Relaxed structures from a DFT study of a free-standing 0.57 nm thick (110) film of CuAl2 (I4/mcm); 5 atomic layers, both faces Al-terminated and cut 1.35 Å above the next Al layer

They can include metastable forms, forms that only their symmetry keeps from distorting, and reference structures, such as a clean host or a free molecule. Many lattices were held, and may come from another functional.

A film (6 Al and 2 Cu atoms), relaxed in PBEsol:
8
Lattice="4.7938 0 0 2.3969 4.2391 0 0 0 19.2" pbc="T T F"
Al 2.397 0.779 7.459
Al 2.397 3.46 7.459
Al 4.794 2.12 8.782
Cu 1.198 0 9.6
Cu 3.595 0 9.6
Al 2.397 2.12 10.418
Al 4.794 0.779 11.741
Al 4.794 3.46 11.741

A film (6 Al and 2 Cu atoms), relaxed in r2SCAN:
8
Lattice="4.7938 0 0 2.3969 4.2391 0 0 0 19.2" pbc="T T F"
Al 2.397 0.79 7.477
Al 2.397 3.449 7.477
Al 4.794 2.12 8.828
Cu 1.198 0 9.6
Cu 3.595 0 9.6
Al 2.397 2.12 10.372
Al 4.794 0.79 11.723
Al 4.794 3.449 11.723
